Relaxed crystal structures

Co2RhO6 (P-31m), relaxed in r2SCAN:
{"group": "P-31m", "cell": {"a": 4.985, "c": 4.467}, "sites": [["Rh", "1a", 0, 0, 0], ["Co", "2c", "1/3", "2/3", 0], ["O", "6k", 0.3463, 0, 0.2087]]}
